Relaxed structures: Pm-3m PrCd(100) on Fm-3m TaN(100)

5 cells of PrCd(100) on 8 of TaN(100), with [02-1] along [001]; the film is strained by +2.0% and +2.0% in the plane and −4.0% along its normal. The learned potential PET-MAD placed the film on the substrate, for up to three pairs of terminations. DFT then relaxed up to 6 Å on each side of the interface, with the rest of the substrate held and the rest of the film rigid, and the same atoms of each slab alone.

The interface (15 Cd, 48 N, 15 Pr and 48 Ta atoms), relaxed in r2SCAN+rVV10:
126
Lattice="6.2063 6.2063 0 -6.2063 6.2063 0 0 0 38.4" pbc="T T F"
N -0.277 3.003 7.422
N 2.826 3.003 7.422
N -3.381 6.106 7.422
N -0.277 6.106 7.422
N 2.826 6.106 7.422
N 5.929 6.106 7.422
N -0.277 9.209 7.422
N 2.826 9.209 7.422
Ta 1.272 1.448 7.783
Ta -1.831 4.551 7.783
Ta 1.272 4.551 7.783
Ta 4.376 4.551 7.783
Ta -1.831 7.654 7.783
Ta 1.272 7.654 7.783
Ta 4.376 7.654 7.783
Ta 1.272 10.757 7.783
Ta -0.238 3.025 9.708
Ta 2.865 3.025 9.708
Ta -3.341 6.128 9.708
Ta -0.238 6.128 9.708
Ta 2.865 6.128 9.708
Ta 5.969 6.128 9.708
Ta -0.238 9.231 9.708
Ta 2.865 9.231 9.708
N 1.314 1.476 9.959
N -1.789 4.58 9.959
N 1.314 4.58 9.959
N 4.418 4.579 9.959
N -1.789 7.683 9.959
N 1.314 7.683 9.959
N 4.418 7.683 9.959
N 1.314 10.786 9.959
N -0.301 3.011 11.963
N 2.802 3.011 11.963
N -3.404 6.114 11.963
N -0.301 6.114 11.963
N 2.802 6.114 11.963
N 5.905 6.114 11.963
N -0.301 9.217 11.963
N 2.802 9.217 11.963
Ta 1.259 1.462 12.174
Ta -1.844 4.565 12.174
Ta 1.259 4.565 12.174
Ta 4.362 4.565 12.174
Ta -1.844 7.668 12.174
Ta 1.259 7.668 12.174
Ta 4.362 7.668 12.174
Ta 1.259 10.771 12.174
Ta -0.022 2.983 14.146
Ta 3.071 3.092 14.149
Ta -3.108 6.064 14.141
Ta 3.1 6.066 14.139
Ta -0.043 6.22 14.133
Ta 6.171 6.219 14.137
Ta -0.01 9.182 14.143
Ta 3.09 9.273 14.153
N -1.54 4.573 14.442
N 1.455 4.603 14.376
N -4.637 7.686 14.414
N -1.648 7.701 14.424
N 1.57 7.678 14.431
N -1.52 10.782 14.414
N 1.47 10.798 14.379
N 4.569 7.69 14.466
N -0.156 6.206 16.345
N -0.062 3.013 16.441
N 2.964 3.087 16.405
N -3.169 6.067 16.439
N 3.043 6.075 16.409
N 6.105 6.168 16.366
N -0.027 9.177 16.422
N 2.986 9.273 16.5
Ta 1.368 4.66 16.585
Ta -4.745 7.622 16.603
Ta 1.476 7.583 16.622
Ta -1.584 10.804 16.599
Ta 1.385 10.823 16.601
Ta -1.564 4.581 16.651
Ta -1.653 7.697 16.652
Ta 4.546 7.685 16.693
Ta -3.052 9.098 18.533
Ta -0.037 6.078 18.606
Ta 3.061 6.229 18.642
Ta 5.985 6.179 18.599
Ta -3.089 6.309 18.627
Ta -0.247 9.322 18.597
Ta -0.123 2.864 18.656
N 1.525 4.501 18.68
Ta 3.118 9.143 18.693
N 1.49 10.841 18.702
N 1.418 7.761 18.801
N -1.617 4.571 18.871
N 4.461 4.603 18.936
N -4.732 7.645 18.899
N -1.509 7.679 19.071
N 4.579 7.641 19.271
Pr 2.022 4.206 21.088
Pr -4.829 5.174 21.157
Pr 0.678 7.78 21.23
Pr -1.458 4.716 21.371
Pr 4.398 7.171 21.63
Cd -2.466 7.449 22.999
Cd -1.177 10.48 23.17
Cd 0.459 2.266 23.315
Cd 2.662 9.348 23.498
Cd 1.574 5.883 23.683
Pr -4.74 5.811 24.993
Pr -1.08 4.633 25.093
Pr 4.112 7.004 25.177
Pr 0.13 8.309 25.173
Pr 2.729 3.313 25.254
Cd 0.233 2.091 27.005
Cd 1.474 5.815 27.005
Cd -2.249 7.056 27.005
Cd 2.716 9.539 27.005
Cd -1.008 10.78 27.005
Pr 2.712 3.322 28.948
Pr -1.012 4.564 28.948
Pr -4.735 5.805 28.948
Pr 3.954 7.046 28.948
Pr 0.23 8.288 28.948
Cd 0.233 2.08 30.748
Cd 1.474 5.804 30.748
Cd -2.25 7.045 30.748
Cd 2.715 9.528 30.748
Cd -1.009 10.769 30.748

The strained slab of Pm-3m PrCd(100) alone (15 Cd and 15 Pr atoms), relaxed in r2SCAN+rVV10:
30
Lattice="6.2063 6.2063 0 -6.2063 6.2063 0 0 0 22.4" pbc="T T F"
Pr 2.648 3.304 6.717
Pr -1.079 4.543 6.719
Pr -4.803 5.785 6.717
Pr 3.887 7.027 6.72
Pr 0.162 8.266 6.717
Cd 0.167 2.061 8.414
Cd 1.404 5.785 8.414
Cd -2.321 7.027 8.414
Cd 2.643 9.51 8.415
Cd -1.076 10.75 8.416
Pr 2.646 3.304 10.302
Pr -1.078 4.544 10.3
Pr -4.802 5.786 10.303
Pr 3.887 7.028 10.3
Pr 0.162 8.267 10.301
Cd 0.163 2.063 12.142
Cd 1.405 5.787 12.142
Cd -2.319 7.028 12.142
Cd 2.646 9.511 12.142
Cd -1.078 10.752 12.142
Pr 2.642 3.294 14.086
Pr -1.081 4.536 14.086
Pr -4.805 5.777 14.086
Pr 3.884 7.018 14.086
Pr 0.16 8.259 14.086
Cd 0.163 2.052 15.886
Cd 1.404 5.776 15.886
Cd -2.32 7.017 15.886
Cd 2.645 9.5 15.886
Cd -1.078 10.741 15.886

The interface (15 Cd, 48 N, 15 Pr and 48 Ta atoms), relaxed in r2SCAN+rVV10:
126
Lattice="6.2063 6.2063 0 -6.2063 6.2063 0 0 0 35.84" pbc="T T F"
N -0.277 3.003 6.579
N 2.826 3.003 6.579
N -3.381 6.106 6.579
N -0.277 6.106 6.579
N 2.826 6.106 6.579
N 5.929 6.106 6.579
N -0.277 9.209 6.579
N 2.826 9.209 6.579
Ta 1.272 1.448 6.94
Ta -1.831 4.551 6.94
Ta 1.272 4.551 6.94
Ta 4.376 4.551 6.94
Ta -1.831 7.654 6.94
Ta 1.272 7.654 6.94
Ta 4.376 7.654 6.94
Ta 1.272 10.757 6.94
Ta -0.238 3.025 8.865
Ta 2.865 3.025 8.865
Ta -3.341 6.128 8.865
Ta -0.238 6.128 8.865
Ta 2.865 6.128 8.865
Ta 5.969 6.128 8.865
Ta -0.238 9.231 8.865
Ta 2.865 9.231 8.865
N 1.314 1.476 9.116
N -1.789 4.58 9.116
N 1.314 4.58 9.116
N 4.418 4.579 9.116
N -1.789 7.683 9.116
N 1.314 7.683 9.116
N 4.418 7.683 9.116
N 1.314 10.786 9.116
N -0.301 3.011 11.12
N 2.802 3.011 11.12
N -3.404 6.114 11.12
N -0.301 6.114 11.12
N 2.802 6.114 11.12
N 5.905 6.114 11.12
N -0.301 9.217 11.12
N 2.802 9.217 11.12
Ta 1.259 1.462 11.331
Ta -1.844 4.565 11.331
Ta 1.259 4.565 11.331
Ta 4.362 4.565 11.331
Ta -1.844 7.668 11.331
Ta 1.259 7.668 11.331
Ta 4.362 7.668 11.331
Ta 1.259 10.771 11.331
Ta -3.51 6.149 13.338
Ta -0.047 6.121 13.329
Ta -0.063 12.332 13.315
Ta -0.372 3.038 13.361
Ta 2.997 3.009 13.356
N -1.791 4.766 13.427
N 4.389 4.776 13.423
Ta 2.674 6.149 13.358
N -1.765 7.502 13.423
N 4.416 7.503 13.424
Ta 2.995 9.234 13.364
Ta -0.379 9.273 13.358
N 1.293 7.854 13.546
N 1.302 1.611 13.596
N 1.335 4.425 13.563
N 1.333 10.664 13.599
Ta 4.378 4.487 15.541
N 5.938 6.107 15.55
Ta -1.743 7.783 15.549
N 2.814 2.985 15.607
N -0.193 3.085 15.597
Ta -1.836 4.479 15.55
N -0.309 6.082 15.563
N -3.315 6.17 15.564
N 2.909 6.178 15.584
Ta 4.459 7.791 15.55
N 2.805 9.176 15.611
N -0.192 9.307 15.578
Ta 1.264 1.482 15.842
Ta 1.334 4.598 15.796
Ta 1.235 7.664 15.768
Ta 1.344 10.786 15.84
N 4.445 4.58 17.626
N -1.824 7.67 17.628
N 4.394 7.71 17.636
N -1.766 4.557 17.658
Ta -0.135 2.943 17.833
Ta 2.781 3.134 17.822
Ta 2.768 6.048 17.768
Ta -3.471 6.062 17.796
Ta 6.091 6.146 17.764
Ta -0.148 6.166 17.75
Ta -0.146 9.126 17.769
Ta 2.772 9.352 17.848
N 1.415 7.668 18.028
N 1.231 4.583 18.09
N 1.411 1.478 18.181
N 1.192 10.763 18.205
Cd 4.825 6.871 20.165
Cd -1.706 8.794 20.277
Cd 0.312 4.492 20.435
Cd -2.366 5.619 20.371
Cd 2.004 7.646 20.42
Pr 1.527 1.566 20.905
Pr 0.89 10.665 20.889
Pr 3.177 5.019 21.886
Pr -1.964 3.008 22.111
Pr -0.402 6.858 22.334
Cd -3.314 5.568 23.539
Cd 5.8 6.588 23.593
Cd 0.764 3.893 23.701
Cd 2.036 7.857 23.903
Cd -1.963 9.075 23.859
Pr -1.809 2.857 25.612
Pr 3.156 5.339 25.612
Pr -0.568 6.58 25.612
Pr -4.292 7.822 25.612
Pr 0.673 10.304 25.612
Cd 0.675 4.095 27.593
Cd -3.049 5.336 27.593
Cd 5.64 6.578 27.593
Cd 1.916 7.819 27.593
Cd -1.808 9.06 27.593
Pr -1.808 2.848 29.308
Pr 3.156 5.331 29.308
Pr -0.567 6.572 29.308
Pr -4.291 7.813 29.308
Pr 0.674 10.296 29.308

The strained slab of Pm-3m PrCd(100) alone (15 Cd and 15 Pr atoms), relaxed in r2SCAN+rVV10:
30
Lattice="6.2063 6.2063 0 -6.2063 6.2063 0 0 0 22.4" pbc="T T F"
Cd 0.474 4.018 6.588
Cd -3.25 5.26 6.588
Cd 5.439 6.501 6.588
Cd 1.715 7.742 6.588
Cd -2.009 8.983 6.588
Pr -2.009 2.777 8.372
Pr 2.956 5.26 8.372
Pr -0.768 6.501 8.372
Pr -4.492 7.742 8.372
Pr 0.473 10.224 8.372
Cd 0.474 4.021 10.328
Cd -3.25 5.262 10.328
Cd 5.439 6.503 10.328
Cd 1.715 7.745 10.328
Cd -2.009 8.986 10.328
Pr -2.01 2.78 12.176
Pr 2.955 5.263 12.176
Pr -0.769 6.504 12.176
Pr -4.492 7.745 12.176
Pr 0.473 10.227 12.176
Cd 0.475 4.019 14.158
Cd -3.249 5.26 14.158
Cd 5.44 6.501 14.158
Cd 1.716 7.742 14.158
Cd -2.008 8.984 14.158
Pr -2.009 2.772 15.872
Pr 2.956 5.254 15.872
Pr -0.768 6.495 15.872
Pr -4.492 7.737 15.872
Pr 0.474 10.219 15.872
